Relaxed crystal structures

Sc3Ni2CuAl3 (P-62m), relaxed in r2SCAN:
{"group": "P-62m", "cell": {"a": 6.986, "c": 3.393}, "sites": [["Sc", "3g", 0.5889, 0, 0.5], ["Al", "3f", 0.2578, 0, 0], ["Ni", "2c", "1/3", "2/3", 0], ["Cu", "1b", 0, 0, 0.5]]}

Sc3Ni2AgAl3 (P-62m), relaxed in r2SCAN:
{"group": "P-62m", "cell": {"a": 7.188, "c": 3.365}, "sites": [["Sc", "3g", 0.5948, 0, 0.5], ["Al", "3f", 0.2807, 0, 0], ["Ni", "2c", "1/3", "2/3", 0], ["Ag", "1b", 0, 0, 0.5]]}

Sc3Ni2ZnAl3 (P-62m), relaxed in r2SCAN:
{"group": "P-62m", "cell": {"a": 7.124, "c": 3.332}, "sites": [["Sc", "3g", 0.5985, 0, 0.5], ["Al", "3f", 0.2743, 0, 0], ["Ni", "2c", "1/3", "2/3", 0], ["Zn", "1b", 0, 0, 0.5]]}

Sc3Ni2CuGa3 (P-62m), relaxed in r2SCAN:
{"group": "P-62m", "cell": {"a": 7.02, "c": 3.279}, "sites": [["Sc", "3g", 0.5975, 0, 0.5], ["Ga", "3f", 0.2726, 0, 0], ["Ni", "2c", "1/3", "2/3", 0], ["Cu", "1b", 0, 0, 0.5]]}

Sc3Ni2CuAl3 (P-6), relaxed in r2SCAN:
{"group": "P-6", "cell": {"a": 6.908, "c": 3.481}, "sites": [["Sc", "3k", 0.5952, 0.0114, 0.5], ["Al", "3j", 0.2475, -0.0005, 0], ["Cu", "1c", "1/3", "2/3", 0], ["Ni", "1e", "2/3", "1/3", 0], ["Ni", "1b", 0, 0, 0.5]]}

Sc3Ni2ZnAl3 (P-6), relaxed in r2SCAN:
{"group": "P-6", "cell": {"a": 6.977, "c": 3.475}, "sites": [["Sc", "3k", 0.6015, 0.0197, 0.5], ["Al", "3j", 0.246, -0.0004, 0], ["Zn", "1c", "1/3", "2/3", 0], ["Ni", "1e", "2/3", "1/3", 0], ["Ni", "1b", 0, 0, 0.5]]}

Sc3Ni2CdAl3 (P-6), relaxed in r2SCAN:
{"group": "P-6", "cell": {"a": 7.272, "c": 3.336}, "sites": [["Sc", "3k", 0.6163, 0.0344, 0.5], ["Al", "3j", 0.2443, -0.0032, 0], ["Cd", "1c", "1/3", "2/3", 0], ["Ni", "1e", "2/3", "1/3", 0], ["Ni", "1b", 0, 0, 0.5]]}

Sc3Ni2GaAl3 (P-6), relaxed in r2SCAN:
{"group": "P-6", "cell": {"a": 6.974, "c": 3.492}, "sites": [["Sc", "3k", 0.6033, 0.0214, 0.5], ["Al", "3j", 0.2464, 0.0028, 0], ["Ga", "1c", "1/3", "2/3", 0], ["Ni", "1e", "2/3", "1/3", 0], ["Ni", "1b", 0, 0, 0.5]]}

Sc3Ni2Al3Ge (P-6), relaxed in r2SCAN:
{"group": "P-6", "cell": {"a": 6.632, "c": 3.857}, "sites": [["Sc", "3k", 0.5894, 0.0107, 0.5], ["Al", "3j", 0.2471, 0.0161, 0], ["Ge", "1c", "1/3", "2/3", 0], ["Ni", "1e", "2/3", "1/3", 0], ["Ni", "1b", 0, 0, 0.5]]}
